Relaxed structures from a DFT study of a free-standing (100) film of 7 cation layers cut from polar orthorhombic (Pca21) ZrO2; polar axis c, bare

They can include metastable forms, forms that only their symmetry keeps from distorting, and reference structures, such as a clean host or a free molecule. Many lattices were held, and may come from another functional. Learned potentials proposed many of the starting structures, and made any amorphous part.

A film (28 O and 14 Zr atoms), relaxed in r2SCAN+rVV10:
42
Lattice="5.0622 0 0 0 5.0847 0 0 0 32" pbc="T T F"
O 2.49 2.552 7.014
O 0.005 0.153 7.179
Zr 1.293 3.833 7.949
Zr 3.751 1.348 8.098
O 4.862 2.876 8.825
O 2.43 0.03 9.043
O 2.424 2.583 9.62
O 4.834 0.405 9.903
Zr 3.736 3.847 10.563
Zr 1.316 1.32 10.825
O 0.281 3.023 11.468
O 2.67 0.042 11.819
O 2.684 2.59 12.21
O 0.287 0.508 12.595
Zr 1.337 3.847 13.204
Zr 3.722 1.315 13.499
O 4.751 3.075 14.098
O 2.366 0.048 14.516
O 2.362 2.592 14.831
O 4.75 0.541 15.26
Zr 3.722 3.852 15.849
Zr 1.341 1.31 16.152
O 0.314 3.084 16.741
O 2.702 0.051 17.169
O 2.698 2.592 17.484
O 0.313 0.533 17.903
Zr 1.342 3.858 18.502
Zr 3.727 1.306 18.796
O 4.777 3.052 19.405
O 2.38 0.049 19.79
O 2.394 2.586 20.181
O 4.783 0.483 20.533
Zr 3.747 3.865 21.175
Zr 1.327 1.307 21.438
O 0.229 2.95 22.097
O 2.64 0.044 22.38
O 2.633 2.576 22.958
O 0.202 0.338 23.176
Zr 1.313 3.895 23.902
Zr 3.771 1.296 24.05
O 5.059 2.701 24.823
O 2.574 0.015 24.986
